Relaxed point defects in Hf2CN4 (P-3m1)

Each is one defect in a periodic cell, named by the atoms that it adds and removes. Nearby atoms may have rearranged, and its site needn't be the most stable one. Unless it was free, the lattice is the bulk crystal's, which may come from another functional.

One N vacancy (C9Hf18N35, charge +3), loosely relaxed in r2SCAN:
62
Lattice="5.2721 -3.0438 -8.0403 0 6.0877 -8.0403 5.2721 3.0438 8.0403" pbc="T T T"
N 5.256 3.127 -13.154
C 5.27 3.222 -11.939
N 5.292 3.297 -10.687
Hf 3.39 3.983 -9.475
Hf 7.171 3.981 -9.481
Hf 5.274 0.995 -9.374
N 5.273 -1.017 -8.879
N 3.503 2.009 -8.911
N 7.05 2.008 -8.906
N 1.74 5.072 -8.914
N 8.819 5.068 -8.903
N 3.699 4.161 -7.403
N 6.841 4.167 -7.41
N 5.272 1.02 -7.187
Hf 3.536 2.066 -6.758
Hf 7.013 2.066 -6.762
Hf 1.813 5.066 -6.763
Hf 8.744 5.066 -6.761
Hf 5.273 -1.016 -6.672
Hf 5.279 5.069 -6.447
N 1.944 3.151 -5.304
N 8.589 3.158 -5.305
N 5.267 3.079 -5.242
N 3.537 6.069 -5.249
N 6.987 6.064 -5.234
N 3.567 -0.023 -5.124
N 6.938 -0.031 -5.112
C 1.854 3.098 -4.072
C 8.693 3.097 -4.074
C 5.273 3.044 -4.014
C 3.514 6.087 -4.021
C 7.025 6.083 -4.007
C 3.667 -0.081 -3.91
C 6.873 -0.083 -3.897
N 1.763 3.044 -2.845
N 5.28 3.029 -2.786
N 8.794 3.036 -2.849
N 3.504 6.099 -2.792
N 7.041 6.089 -2.778
N 3.754 -0.127 -2.661
N 6.83 -0.126 -2.643
Hf 5.277 1.169 -1.436
Hf 1.737 1.031 -1.332
Hf 8.803 1.026 -1.331
Hf 3.513 4.057 -1.313
Hf 7.03 4.061 -1.315
Hf 5.275 7.106 -1.314
N 3.51 2.048 -0.869
N 7.039 2.055 -0.866
N 5.27 5.073 -0.832
N 5.275 0.799 0.633
N 1.759 1.014 0.859
N 8.781 1.013 0.86
N 3.493 4.041 0.888
N 7.049 4.049 0.88
N 5.278 7.132 0.886
Hf 3.547 1.983 1.276
Hf 7.004 1.991 1.279
Hf 5.274 5.072 1.298
N 5.273 2.815 2.734
C 5.274 2.93 3.966
N 5.274 3.042 5.191

One N vacancy (C9Hf18N35, charge -3), loosely relaxed in r2SCAN:
62
Lattice="5.2721 -3.0438 -8.0403 0 6.0877 -8.0403 5.2721 3.0438 8.0403" pbc="T T T"
C 6.183 2.809 -12.521
N 6.033 3.242 -11.388
Hf 6.904 4.062 -9.467
Hf 5.314 0.979 -9.288
Hf 3.251 4.246 -9.201
N 3.782 2.275 -8.97
N 8.725 4.949 -8.968
N 5.175 5.136 -8.98
N 7.033 2.008 -8.932
N 1.415 5.19 -8.857
N 5.195 -1.025 -8.815
N 6.855 4.021 -7.264
N 5.242 1.038 -7.121
N 3.41 4.379 -7.098
Hf 3.532 2.286 -6.821
Hf 8.636 4.975 -6.77
Hf 5.203 -1.046 -6.698
Hf 7.034 2.025 -6.733
Hf 5.234 5.177 -6.728
Hf 1.432 5.008 -6.565
N 1.748 2.95 -5.266
N 5.069 3.168 -5.293
N 7.04 0.094 -5.219
N 7.018 6.05 -5.211
N 3.61 -0.464 -5.109
N 8.342 3.113 -5.139
N 3.951 6.499 -5.092
C 5.047 2.964 -4.08
C 7.037 0.069 -3.998
C 1.727 2.959 -4.032
C 8.613 3.203 -3.954
C 7.015 6.066 -3.983
C 3.41 -0.254 -3.924
C 3.852 6.169 -3.926
N 5.015 2.765 -2.877
N 7.033 0.042 -2.768
N 1.712 2.966 -2.807
N 3.196 -0.05 -2.728
N 8.867 3.292 -2.749
N 3.79 5.835 -2.743
N 7.001 6.083 -2.748
Hf 8.769 0.927 -1.316
Hf 1.659 1.038 -1.267
Hf 5.287 1.084 -1.312
Hf 3.5 3.975 -1.314
Hf 7.25 4.178 -1.238
Hf 5.237 6.861 -1.182
N 7.097 2.078 -0.91
N 5.327 4.76 -0.858
N 3.454 1.969 -0.788
N 8.769 0.891 0.817
N 5.334 1.102 0.79
N 3.536 4.045 0.899
N 7.329 3.957 0.891
N 5.028 6.896 0.947
N 1.715 1.014 1.001
Hf 5.46 4.913 1.23
Hf 7.118 1.987 1.321
Hf 3.504 2.007 1.352
N 5.466 3.124 2.73
C 5.279 3.246 3.945
N 5.097 3.379 5.14

One N vacancy (C9Hf18N35, charge +1), relaxed in r2SCAN:
62
Lattice="5.2721 -3.0438 -8.0403 0 6.0877 -8.0403 5.2721 3.0438 8.0403" pbc="T T T"
C 5.248 3.022 -12.487
N 5.266 3.029 -11.308
Hf 5.271 0.972 -9.366
Hf 3.474 4.086 -9.362
Hf 7.077 4.088 -9.363
N 3.536 2.042 -8.955
N 7.009 2.043 -8.953
N 5.277 5.046 -8.956
N 5.276 -1.026 -8.841
N 1.747 5.078 -8.842
N 8.804 5.082 -8.838
N 5.272 1.036 -7.217
N 3.532 4.048 -7.214
N 7.015 4.052 -7.216
Hf 5.271 -0.957 -6.702
Hf 3.523 2.029 -6.72
Hf 7.026 2.032 -6.721
Hf 1.808 5.041 -6.701
Hf 8.741 5.041 -6.696
Hf 5.274 5.061 -6.72
N 3.536 0.038 -5.235
N 6.995 0.043 -5.234
N 1.8 3.046 -5.235
N 5.264 3.045 -5.234
N 8.73 3.052 -5.235
N 3.532 6.045 -5.233
N 7.008 6.044 -5.234
C 3.504 0.025 -4.005
C 7.044 0.024 -4.005
C 1.776 3.021 -4.005
C 5.269 3.044 -4.003
C 8.77 3.02 -4.005
C 3.542 6.087 -4.003
C 7.002 6.085 -4.004
N 3.474 0.007 -2.776
N 7.092 0 -2.775
N 1.748 3.001 -2.775
N 5.275 3.043 -2.77
N 8.813 2.994 -2.776
N 3.547 6.13 -2.774
N 7.003 6.127 -2.775
Hf 1.749 1.011 -1.294
Hf 5.268 1.015 -1.302
Hf 8.796 1.014 -1.292
Hf 3.512 4.062 -1.303
Hf 7.03 4.061 -1.303
Hf 5.271 7.115 -1.291
N 3.497 2.019 -0.814
N 7.046 2.017 -0.817
N 5.274 5.091 -0.816
N 5.273 1.002 0.853
N 8.818 0.997 0.946
N 3.503 4.063 0.853
N 7.039 4.065 0.852
N 5.273 7.138 0.949
N 1.722 0.997 0.951
Hf 3.513 2.022 1.34
Hf 7.036 2.025 1.338
Hf 5.273 5.074 1.339
N 5.27 3.043 2.81
C 5.278 3.043 4.042
N 5.285 3.043 5.273

One N vacancy (C9Hf18N35, charge -1), loosely relaxed in r2SCAN:
62
Lattice="5.2721 -3.0438 -8.0403 0 6.0877 -8.0403 5.2721 3.0438 8.0403" pbc="T T T"
C 5.929 2.784 -12.536
N 5.907 3.194 -11.434
Hf 6.969 4.069 -9.419
Hf 5.3 0.983 -9.324
Hf 3.299 4.192 -9.27
N 7.031 2.023 -8.954
N 3.697 2.191 -9.025
N 5.2 5.107 -9.03
N 8.751 4.983 -8.899
N 5.229 -1.008 -8.815
N 1.511 5.184 -8.836
N 6.87 4.012 -7.275
N 5.234 1.074 -7.183
N 3.488 4.291 -7.171
Hf 3.507 2.23 -6.819
Hf 8.611 4.962 -6.765
Hf 5.259 -0.938 -6.703
Hf 7.019 2.019 -6.721
Hf 1.624 4.99 -6.689
Hf 5.248 5.147 -6.719
N 1.832 2.992 -5.271
N 5.108 3.112 -5.268
N 3.602 -0.267 -5.167
N 6.959 0.09 -5.23
N 8.388 3.141 -5.163
N 6.989 6.046 -5.201
N 3.738 6.269 -5.169
C 3.421 -0.147 -3.963
C 7.03 0.064 -4.006
C 1.784 2.978 -4.038
C 5.135 2.988 -4.044
C 8.613 3.14 -3.961
C 3.723 6.132 -3.953
C 6.969 6.08 -3.972
N 3.236 -0.042 -2.752
N 7.098 0.03 -2.779
N 5.162 2.871 -2.822
N 1.736 2.975 -2.813
N 8.833 3.152 -2.748
N 3.692 5.993 -2.732
N 6.953 6.114 -2.74
Hf 8.812 0.942 -1.289
Hf 1.682 1.039 -1.293
Hf 5.308 1.07 -1.297
Hf 3.505 3.998 -1.294
Hf 7.168 4.128 -1.259
Hf 5.26 6.925 -1.179
N 3.47 1.975 -0.793
N 7.122 2.026 -0.837
N 5.285 4.861 -0.821
N 5.315 1.062 0.823
N 8.87 0.899 0.944
N 7.237 3.959 0.874
N 3.514 4.052 0.903
N 1.698 1.004 1.001
N 5.088 7.018 1.031
Hf 3.507 2.009 1.344
Hf 7.116 1.98 1.347
Hf 5.427 4.967 1.274
N 5.391 3.093 2.761
C 5.276 3.188 3.988
N 5.164 3.286 5.199

One N vacancy (C9Hf18N35, charge +2, atomic moments summing to 0.6 μB), loosely relaxed in r2SCAN:
62
Lattice="5.2721 -3.0438 -8.0403 0 6.0877 -8.0403 5.2721 3.0438 8.0403" pbc="T T T"
N 5.269 3.086 -13.219
C 5.276 3.162 -11.999
N 5.287 3.227 -10.755
Hf 5.276 1.005 -9.366
Hf 3.47 4.031 -9.414
Hf 7.081 4.029 -9.42
N 5.27 -1.015 -8.883
N 3.512 2.027 -8.906
N 7.042 2.026 -8.904
N 1.76 5.071 -8.908
N 8.795 5.065 -8.902
N 3.651 4.135 -7.318
N 6.888 4.139 -7.326
N 5.273 1.021 -7.192
Hf 7.019 2.055 -6.75
Hf 8.754 5.064 -6.751
Hf 5.273 -1.015 -6.694
Hf 3.531 2.055 -6.746
Hf 1.795 5.069 -6.749
Hf 5.277 5.068 -6.477
N 1.878 3.114 -5.29
N 8.651 3.123 -5.29
N 3.543 -0.004 -5.186
N 6.988 -0.01 -5.181
N 5.268 3.069 -5.236
N 3.523 6.08 -5.241
N 6.992 6.068 -5.231
C 1.819 3.078 -4.057
C 8.721 3.081 -4.058
C 3.623 -0.054 -3.965
C 6.931 -0.054 -3.96
C 5.273 3.031 -4.006
C 3.501 6.097 -4.01
C 7.036 6.091 -4.002
N 1.758 3.042 -2.828
N 5.278 3.008 -2.78
N 8.792 3.039 -2.829
N 3.489 6.108 -2.783
N 7.06 6.103 -2.775
N 3.698 -0.099 -2.725
N 6.887 -0.092 -2.716
Hf 5.273 1.074 -1.377
Hf 1.743 1.026 -1.322
Hf 8.796 1.02 -1.323
Hf 3.515 4.056 -1.316
Hf 7.032 4.059 -1.316
Hf 5.276 7.107 -1.319
N 3.519 2.03 -0.866
N 7.029 2.034 -0.863
N 5.273 5.074 -0.851
N 5.273 0.853 0.718
N 1.759 1.015 0.851
N 8.779 1.011 0.857
N 3.501 4.049 0.863
N 7.045 4.051 0.858
N 5.274 7.123 0.862
Hf 3.538 1.997 1.29
Hf 7.008 2 1.291
Hf 5.276 5.071 1.289
N 5.273 2.89 2.749
C 5.273 2.967 3.982
N 5.273 3.045 5.21

One Hf vacancy (C9Hf17N36, charge -4), loosely relaxed in r2SCAN:
62
Lattice="5.2721 -3.0438 -8.0403 0 6.0877 -8.0403 5.2721 3.0438 8.0403" pbc="T T T"
N 5.279 2.597 -13.157
C 5.271 2.865 -11.972
N 5.266 3.108 -10.756
N 5.265 -1.011 -9.344
Hf 3.524 4.071 -9.331
Hf 7.023 4.069 -9.336
Hf 5.267 1.032 -9.207
N 3.488 2.041 -8.883
N 7.056 2.036 -8.898
N 1.754 5.054 -8.888
N 8.8 5.051 -8.897
N 5.276 5.073 -8.832
N 5.271 1.11 -7.169
N 3.513 4.064 -7.165
N 7.038 4.056 -7.172
Hf 3.506 2 -6.718
Hf 7.038 1.996 -6.726
Hf 1.725 5.091 -6.722
Hf 5.278 5.074 -6.72
Hf 8.819 5.081 -6.723
N 1.695 3.015 -5.331
N 8.842 3.011 -5.333
N 5.275 3.113 -5.218
N 3.551 6.079 -5.224
N 6.97 6.061 -5.213
N 3.133 0.233 -5.118
N 7.42 0.231 -5.117
C 1.893 3.113 -4.116
C 8.656 3.13 -4.117
C 5.277 3.053 -3.996
C 3.513 6.097 -4
C 7.024 6.087 -3.991
C 3.365 0.089 -3.934
C 7.186 0.095 -3.934
N 2.093 3.212 -2.923
N 8.464 3.256 -2.926
N 5.279 2.998 -2.77
N 3.482 6.111 -2.774
N 7.074 6.111 -2.765
N 3.581 -0.044 -2.72
N 6.974 -0.031 -2.717
Hf 3.52 4.063 -1.351
Hf 5.272 1.008 -1.293
Hf 7.022 4.07 -1.345
Hf 5.276 7.102 -1.348
Hf 1.764 1.019 -1.174
Hf 8.77 1.016 -1.151
N 3.536 2.047 -0.853
N 5.27 5.076 -0.918
N 7.01 2.055 -0.848
N 3.533 4.071 0.773
N 7.007 4.072 0.781
N 5.272 7.084 0.777
N 1.824 0.979 0.863
N 5.27 1.022 0.87
N 8.709 0.972 0.88
Hf 3.484 2.051 1.318
Hf 7.052 2.053 1.323
Hf 5.271 5.074 1.293
N 5.264 3.115 2.707
C 5.287 2.892 3.921
N 5.312 2.661 5.112

One Hf vacancy (C9Hf17N36, charge -3, atomic moments summing to 0.7 μB), loosely relaxed in r2SCAN:
62
Lattice="5.2721 -3.0438 -8.0403 0 6.0877 -8.0403 5.2721 3.0438 8.0403" pbc="T T T"
N 5.271 2.63 -13.182
C 5.27 2.877 -11.994
N 5.272 3.097 -10.771
Hf 5.267 1.073 -9.268
Hf 3.529 4.072 -9.346
Hf 7.024 4.065 -9.345
N 5.271 -1.015 -9.076
N 7.065 2.045 -8.915
N 3.479 2.054 -8.902
N 1.761 5.036 -8.91
N 8.794 5.035 -8.914
N 5.279 5.074 -8.837
N 5.272 1.11 -7.224
N 3.505 4.064 -7.167
N 7.04 4.053 -7.174
Hf 3.522 1.998 -6.727
Hf 7.023 1.997 -6.729
Hf 1.728 5.108 -6.732
Hf 5.277 5.073 -6.731
Hf 8.813 5.089 -6.728
N 1.701 3.025 -5.269
N 8.83 3.022 -5.265
N 5.272 3.068 -5.25
N 3.501 6.108 -5.257
N 6.998 6.076 -5.247
N 3.154 0.216 -5.142
N 7.391 0.221 -5.141
C 3.374 0.085 -3.955
C 7.18 0.094 -3.952
C 1.761 3.038 -4.043
C 5.277 3.048 -4.025
C 8.793 3.053 -4.038
C 3.506 6.099 -4.032
C 7.025 6.085 -4.022
N 5.283 3.035 -2.798
N 1.832 3.057 -2.816
N 8.744 3.091 -2.81
N 3.518 6.085 -2.805
N 7.049 6.092 -2.795
N 3.574 -0.033 -2.735
N 6.995 -0.022 -2.729
Hf 5.273 1.008 -1.307
Hf 3.523 4.065 -1.344
Hf 7.023 4.07 -1.34
Hf 5.277 7.101 -1.345
Hf 1.807 0.993 -1.241
Hf 8.734 0.993 -1.221
N 3.555 2.053 -0.874
N 6.995 2.057 -0.867
N 5.274 5.079 -0.907
N 1.822 0.982 0.805
N 8.695 0.963 0.819
N 3.529 4.074 0.779
N 7.01 4.075 0.784
N 5.272 7.086 0.779
N 5.267 1.028 0.869
Hf 3.473 2.042 1.307
Hf 7.059 2.045 1.314
Hf 5.271 5.074 1.286
N 5.261 3.107 2.769
C 5.283 3.043 3.996
N 5.306 2.967 5.221

One C vacancy (C8Hf18N36, charge -4), loosely relaxed in r2SCAN:
62
Lattice="5.2721 -3.0438 -8.0403 0 6.0877 -8.0403 5.2721 3.0438 8.0403" pbc="T T T"
N 5.272 3.036 -13.779
N 5.272 3.047 -10.353
Hf 5.265 1.182 -9.378
Hf 3.656 3.985 -9.375
Hf 6.882 3.981 -9.379
N 5.274 -1.038 -8.925
N 1.734 5.08 -8.937
N 8.809 5.085 -8.926
N 3.417 1.981 -8.807
N 7.123 1.974 -8.812
N 5.272 5.186 -8.807
N 5.27 1.038 -7.157
N 7.007 4.044 -7.155
N 3.539 4.049 -7.145
Hf 5.28 -1.176 -6.701
Hf 3.517 2.026 -6.73
Hf 7.025 2.029 -6.733
Hf 1.623 5.143 -6.706
Hf 5.278 5.077 -6.729
Hf 8.927 5.145 -6.701
N 7.064 -0.05 -5.246
N 3.456 -0.034 -5.245
N 1.69 3.022 -5.247
N 5.272 3.038 -5.227
N 8.84 3.023 -5.245
N 3.512 6.166 -5.242
N 7.021 6.155 -5.248
C 3.524 -0.017 -4.019
C 7.016 -0.024 -4.02
C 5.279 3.036 -4.005
C 1.747 3.059 -4.021
C 8.801 3.066 -4.019
C 3.507 6.094 -4.017
C 7.037 6.082 -4.022
N 3.581 0.02 -2.794
N 6.977 0.019 -2.794
N 5.289 3.033 -2.779
N 1.815 3.076 -2.795
N 8.754 3.092 -2.792
N 3.523 6.02 -2.792
N 7.033 6.01 -2.797
Hf 1.757 1.017 -1.311
Hf 5.275 1.046 -1.312
Hf 8.791 1.013 -1.309
Hf 3.534 4.046 -1.309
Hf 7.007 4.047 -1.313
Hf 5.266 7.097 -1.313
N 3.541 2.044 -0.875
N 7.011 2.043 -0.874
N 5.27 5.036 -0.87
N 1.854 1.062 0.765
N 8.696 1.067 0.77
N 5.273 6.991 0.765
N 5.275 1.053 0.871
N 3.535 4.042 0.874
N 7.002 4.043 0.875
Hf 3.536 2.038 1.312
Hf 7.012 2.04 1.307
Hf 5.268 5.043 1.311
N 5.255 3.053 2.777
C 5.266 3.051 4.004
N 5.273 3.048 5.226

One C vacancy (C8Hf18N36, charge -3, atomic moments summing to 0.7 μB), loosely relaxed in r2SCAN:
62
Lattice="5.2721 -3.0438 -8.0403 0 6.0877 -8.0403 5.2721 3.0438 8.0403" pbc="T T T"
N 5.266 3.044 -13.679
N 5.278 3.043 -10.444
Hf 5.268 1.139 -9.383
Hf 3.625 4.001 -9.38
Hf 6.919 4.001 -9.385
N 5.276 -1.022 -8.923
N 1.754 5.07 -8.931
N 8.795 5.074 -8.924
N 3.448 1.993 -8.814
N 7.095 1.992 -8.816
N 5.275 5.153 -8.812
N 5.269 1.023 -7.159
N 3.519 4.057 -7.15
N 7.02 4.057 -7.157
Hf 5.276 -1.139 -6.698
Hf 3.513 2.023 -6.722
Hf 7.026 2.029 -6.724
Hf 1.648 5.131 -6.702
Hf 5.275 5.075 -6.721
Hf 8.896 5.127 -6.696
N 3.466 -0.031 -5.246
N 7.06 -0.041 -5.246
N 1.696 3.029 -5.247
N 5.27 3.038 -5.231
N 8.832 3.028 -5.248
N 7.021 6.146 -5.248
N 3.504 6.153 -5.246
C 3.527 -0.018 -4.02
C 7.018 -0.022 -4.019
C 5.277 3.036 -4.006
C 1.746 3.06 -4.021
C 8.798 3.064 -4.021
C 3.504 6.091 -4.02
C 7.04 6.083 -4.021
N 3.576 0.014 -2.793
N 6.985 0.014 -2.792
N 5.288 3.034 -2.779
N 1.807 3.073 -2.794
N 8.756 3.084 -2.794
N 3.523 6.028 -2.793
N 7.04 6.021 -2.795
Hf 1.757 1.015 -1.319
Hf 5.271 1.033 -1.313
Hf 8.794 1.013 -1.318
Hf 3.523 4.054 -1.309
Hf 7.018 4.053 -1.311
Hf 5.269 7.101 -1.321
N 3.537 2.043 -0.868
N 7.014 2.037 -0.866
N 5.272 5.045 -0.864
N 8.721 1.049 0.774
N 1.824 1.051 0.773
N 5.27 7.021 0.771
N 5.273 1.043 0.863
N 3.53 4.047 0.866
N 7.006 4.044 0.867
Hf 3.526 2.033 1.311
Hf 7.022 2.034 1.309
Hf 5.273 5.052 1.312
N 5.257 3.052 2.777
C 5.267 3.05 4.005
N 5.275 3.048 5.229

One interstitial N atom (C9Hf18N37, charge +1), loosely relaxed in r2SCAN:
64
Lattice="5.2721 -3.0438 -8.0403 0 6.0877 -8.0403 5.2721 3.0438 8.0403" pbc="T T T"
N 5.014 3.187 -13.235
C 5.191 3.134 -12.02
N 5.351 3.074 -10.806
Hf 5.325 0.976 -9.356
Hf 3.675 4.006 -9.351
Hf 7.107 4.065 -9.304
N 5.226 -1.066 -8.93
N 3.573 1.966 -8.9
N 7.035 2.052 -8.868
N 1.948 4.958 -8.887
N 5.373 5.097 -8.868
N 8.929 5.093 -8.856
N 10.123 5.364 -8.036
N 5.33 0.923 -7.183
N 3.635 3.984 -7.172
N 7.081 4.063 -7.162
Hf 5.192 -1.108 -6.776
Hf 3.583 1.959 -6.729
Hf 7.043 2.015 -6.697
Hf 1.911 5.024 -6.732
Hf 5.313 5.082 -6.721
Hf 8.692 5.194 -6.502
N 1.613 3.201 -5.303
N 3.489 5.995 -5.259
N 7.177 0.025 -5.193
N 3.432 0.092 -5.249
N 5.336 2.942 -5.25
N 8.81 3.102 -5.24
N 6.952 6.062 -5.241
C 1.656 3.173 -4.069
C 3.536 0.038 -4.023
C 7.2 -0.009 -3.969
C 5.246 3 -4.024
C 8.768 3.03 -4.012
C 7.006 6.043 -4.019
C 3.511 6.069 -4.033
N 3.635 -0.021 -2.798
N 8.722 2.977 -2.786
N 1.699 3.145 -2.844
N 5.157 3.062 -2.8
N 7.062 6.026 -2.796
N 3.55 6.149 -2.807
N 7.223 -0.04 -2.734
Hf 5.428 7.092 -1.536
Hf 1.721 0.91 -1.277
Hf 5.185 1.037 -1.316
Hf 8.661 1.12 -1.318
Hf 3.505 4.071 -1.348
Hf 7.017 4.106 -1.323
N 3.416 2.034 -0.861
N 6.905 2.102 -0.871
N 5.255 5.128 -0.883
N 8.583 1.116 0.841
N 3.534 4.075 0.818
N 7.003 4.162 0.825
N 5.217 7.234 0.818
N 1.735 0.961 0.885
N 5.19 1.034 0.859
Hf 3.454 2.054 1.315
Hf 6.899 2.144 1.305
Hf 5.236 5.14 1.261
N 5.264 3.143 2.761
C 5.391 3.027 3.976
N 5.52 2.895 5.19

One interstitial N atom (C9Hf18N37, charge +3), loosely relaxed in r2SCAN:
64
Lattice="5.2721 -3.0438 -8.0403 0 6.0877 -8.0403 5.2721 3.0438 8.0403" pbc="T T T"
N 5.347 3.067 -13.26
C 5.25 3.09 -12.028
N 5.173 3.102 -10.807
Hf 6.933 4.044 -9.354
Hf 3.478 4.052 -9.376
Hf 5.217 0.992 -9.346
N 5.3 -1.054 -8.89
N 6.962 2.003 -8.898
N 3.499 2.069 -8.876
N 8.755 4.952 -8.902
N 5.212 5.082 -8.888
N 1.542 5.038 -8.833
N 0.526 5.194 -7.966
N 5.203 0.974 -7.18
N 6.984 4.043 -7.197
N 3.406 4.16 -7.203
Hf 5.275 5.096 -6.758
Hf 5.314 -1.066 -6.735
Hf 6.968 1.997 -6.726
Hf 3.492 2.058 -6.715
Hf 8.708 5.064 -6.709
Hf 1.979 5.234 -6.264
N 5.18 3.066 -5.277
N 8.958 3.186 -5.292
N 7.084 6.034 -5.275
N 3.413 -0.007 -5.201
N 7.041 0.049 -5.249
N 1.728 3.144 -5.211
N 3.655 6.145 -5.226
C 8.897 3.154 -4.057
C 7.042 6.093 -4.054
C 3.338 -0.05 -3.978
C 7.015 0.021 -4.017
C 1.75 3.043 -3.981
C 5.245 3.069 -4.044
C 3.549 6.07 -4.01
N 6.994 -0.018 -2.784
N 1.785 2.97 -2.76
N 5.305 3.081 -2.814
N 8.834 3.123 -2.83
N 3.433 5.999 -2.799
N 6.978 6.155 -2.821
N 3.268 -0.096 -2.741
Hf 5.076 6.971 -1.701
Hf 7.025 4.074 -1.351
Hf 5.334 1.041 -1.323
Hf 8.802 0.954 -1.314
Hf 1.821 1.098 -1.334
Hf 3.479 4.066 -1.308
N 3.577 2.06 -0.851
N 7.094 2.056 -0.869
N 5.246 5.13 -0.871
N 5.336 1.041 0.843
N 8.797 0.983 0.845
N 3.512 4.122 0.831
N 7.014 4.089 0.828
N 5.393 7.182 0.782
N 1.897 1.016 0.879
Hf 3.596 2.105 1.311
Hf 7.081 2.05 1.307
Hf 5.289 5.074 1.311
N 5.245 3.151 2.743
C 5.209 3.059 3.967
N 5.169 2.944 5.192

One interstitial N atom (C9Hf18N37, charge -1), loosely relaxed in r2SCAN:
64
Lattice="5.2721 -3.0438 -8.0403 0 6.0877 -8.0403 5.2721 3.0438 8.0403" pbc="T T T"
N 4.826 3.306 -13.237
N 6.238 2.504 -12.811
C 5.358 2.995 -11.982
N 5.133 3.112 -10.718
Hf 5.255 1.051 -9.373
Hf 3.546 4.038 -9.389
Hf 6.992 4.056 -9.372
N 5.26 -1.009 -8.905
N 3.475 2.013 -8.879
N 7.029 2.029 -8.886
N 1.775 5.062 -8.933
N 5.264 5.109 -8.881
N 8.774 5.076 -8.902
N 5.26 1.025 -7.205
N 3.538 4.043 -7.177
N 7.014 4.064 -7.202
Hf 5.229 -1.015 -6.721
Hf 3.489 2.006 -6.732
Hf 7.016 2.034 -6.73
Hf 1.8 5.048 -6.697
Hf 5.275 5.098 -6.731
Hf 8.767 5.107 -6.717
N 3.463 0.019 -5.287
N 7.018 0.01 -5.261
N 8.768 3.045 -5.26
N 6.986 6.116 -5.285
N 1.824 2.813 -5.245
N 5.304 3.016 -5.241
N 3.75 6.133 -5.248
C 3.499 0.034 -4.056
C 6.993 6.082 -4.055
C 7.017 -0.005 -4.032
C 1.788 2.932 -4.024
C 5.259 3.051 -4.016
C 8.782 3.055 -4.031
C 3.629 6.113 -4.026
N 7.017 -0.014 -2.803
N 3.533 0.053 -2.829
N 1.749 3.045 -2.8
N 5.217 3.083 -2.786
N 8.791 3.061 -2.802
N 6.996 6.048 -2.828
N 3.513 6.098 -2.802
Hf 1.731 1.011 -1.308
Hf 5.241 1.034 -1.339
Hf 8.77 1.024 -1.343
Hf 3.497 4.072 -1.321
Hf 6.995 4.076 -1.338
Hf 5.263 7.13 -1.309
N 7.003 2.042 -0.91
N 3.478 2.037 -0.847
N 5.245 5.105 -0.844
N 5.254 1.048 0.801
N 8.732 1.045 0.783
N 3.506 4.063 0.848
N 6.987 4.053 0.801
N 1.735 0.998 0.882
N 5.277 7.134 0.884
Hf 3.501 2.032 1.314
Hf 7 2.042 1.275
Hf 5.261 5.082 1.316
N 5.254 3.047 2.772
C 5.26 3.047 4.002
N 5.262 3.05 5.231

One interstitial N atom (C9Hf18N37, charge -3), loosely relaxed in r2SCAN:
64
Lattice="5.2721 -3.0438 -8.0403 0 6.0877 -8.0403 5.2721 3.0438 8.0403" pbc="T T T"
N 4.91 3.188 -13.234
C 5.716 3.04 -12.132
N 5.375 3.162 -10.834
Hf 5.292 1.04 -9.352
Hf 7.034 4.03 -9.378
Hf 3.575 4.07 -9.425
N 1.763 5.066 -9.054
N 5.282 -1.012 -8.885
N 3.537 2.048 -8.903
N 5.271 5.111 -8.862
N 8.798 5.108 -8.854
N 7.033 2.021 -8.815
N 5.259 1.004 -7.164
N 3.494 4.07 -7.181
N 7.032 4.078 -7.104
Hf 5.248 -1.078 -6.669
Hf 3.51 2.047 -6.747
Hf 7.029 2.041 -6.714
Hf 1.777 5.116 -6.581
Hf 5.228 5.144 -6.639
Hf 8.844 5.148 -6.629
N 3.438 0.042 -5.288
N 7.025 6.199 -5.283
N 7.022 -0.017 -5.23
N 1.765 2.83 -5.217
N 5.222 3.01 -5.232
N 8.832 3.017 -5.227
N 3.858 6.2 -5.202
N 1.748 5.783 -4.529
C 3.528 0.053 -4.062
C 3.05 6.078 -4.09
C 7.027 6.087 -4.062
C 7.031 0.023 -4.002
C 1.765 2.946 -3.999
C 5.233 3.05 -4.006
C 8.835 3.052 -4.002
N 3.611 0.078 -2.839
N 7.038 0.078 -2.777
N 1.767 3.052 -2.772
N 5.255 3.08 -2.779
N 8.828 3.079 -2.774
N 7.03 5.973 -2.841
N 3.401 6.224 -2.798
Hf 5.215 7.122 -1.387
Hf 1.761 1.014 -1.286
Hf 5.281 1.031 -1.321
Hf 8.788 1.028 -1.317
Hf 3.497 4.081 -1.312
Hf 7.023 4.109 -1.339
N 7.035 2.083 -0.896
N 5.243 5.101 -0.862
N 3.52 2.034 -0.842
N 5.307 1.066 0.796
N 8.745 1.066 0.794
N 7.023 4.098 0.787
N 1.765 1.011 0.854
N 3.523 4.051 0.874
N 5.308 7.121 0.872
Hf 7.03 2.072 1.285
Hf 5.272 5.098 1.295
Hf 3.547 1.974 1.371
N 5.325 3.075 2.756
C 5.259 3.086 3.982
N 5.195 3.112 5.207
